Relaxed structures: CdSe/CdS on CdS0.125Se0.875(001)

Each layer is strained to the substrate's lattice, and an alloy is one quasirandom cell.

Bulk CdSe, strained in its (001) plane (CdSe), relaxed in r2SCAN+rVV10:
{"group": "I-4m2", "cell": {"a": 4.302, "c": 6.16}, "sites": [["Cd", "2a", 0, 0, 0], ["Se", "2d", 0, 0.5, 0.75]]}

Bulk CdS, strained in its (001) plane (CdS), relaxed in r2SCAN+rVV10:
{"group": "I-4m2", "cell": {"a": 4.302, "c": 5.501}, "sites": [["Cd", "2a", 0, 0, 0], ["S", "2d", 0, 0.5, 0.75]]}

A superlattice of the two layers (12 Cd, 6 S and 6 Se atoms), relaxed in r2SCAN:
24
Lattice="4.302 0 0 0 4.302 0 0 0 34.9822" pbc="T T T"
Cd 0 0 0.744
Se 2.151 0 2.28
Cd 2.151 2.151 3.818
Se 0 2.151 5.359
Cd 0 0 6.899
Se 2.151 0 8.438
Cd 2.151 2.151 9.977
Se 0 2.151 11.515
Cd 0 0 13.053
Se 2.151 0 14.589
Cd 2.151 2.151 16.127
Se 0 2.151 17.66
Cd 0 0 19.195
S 2.151 0 20.576
Cd 2.151 2.151 21.952
S 0 2.151 23.326
Cd 0 0 24.701
S 2.151 0 26.076
Cd 2.151 2.151 27.452
S 0 2.151 28.828
Cd 0 0 30.205
S 2.151 0 31.583
Cd 2.151 2.151 32.961
S 0 2.151 34.342
